Relaxed structures: I4/mmm In(110) on I4/mmm Mn2Au(001)

1 cell of In(110) on 1 of Mn2Au(001), with [1-1-1] along [010]; the film is strained by +0.0% and −0.9% in the plane and +1.4% along its normal. The learned potential PET-MAD placed the film on the substrate, for up to three pairs of terminations. DFT then relaxed up to 6 Å on each side of the interface, with the rest of the substrate held and the rest of the film rigid, and the same atoms of each slab alone.

The interface (Au3In5Mn6), relaxed in r2SCAN+rVV10:
14
Lattice="3.3062 0 0 0 3.3062 0 0 0 35.84" pbc="T T F"
Au 1.653 1.653 6.846
Mn 0 0 8.272
Mn 1.653 1.653 9.647
Au 0 0 11.073
Mn 1.653 1.653 12.499
Mn 0 0 13.862
Au 1.654 1.654 15.277
Mn 0.001 0.001 16.692
Mn 1.654 1.655 18.033
In 0.002 0.004 19.713
In 1.656 1.666 21.963
In 0 0.031 24.396
In 1.654 1.675 26.737
In 0.001 0.027 29.098

The strained slab of I4/mmm In(110) alone (In5), relaxed in r2SCAN+rVV10:
5
Lattice="3.3062 0 0 0 3.3062 0 0 0 23.04" pbc="T T F"
In 3.304 0.036 6.615
In 1.652 1.689 9.11
In 0 0.037 11.521
In 1.653 1.681 13.862
In 0 0.033 16.223

The interface (Au3In5Mn6), relaxed in r2SCAN+rVV10:
14
Lattice="3.3062 0 0 0 3.3062 0 0 0 35.84" pbc="T T F"
Mn 0 0 6.694
Mn 1.653 1.653 8.069
Au 0 0 9.495
Mn 1.653 1.653 10.921
Mn 0 0 12.295
Au 1.652 1.653 13.705
Mn 3.305 0 15.103
Mn 1.651 1.653 16.485
Au 3.302 0 17.9
In 1.645 1.655 19.679
In 3.286 1.624 22.278
In 1.623 3.272 24.647
In 3.276 1.61 26.988
In 1.624 3.267 29.349
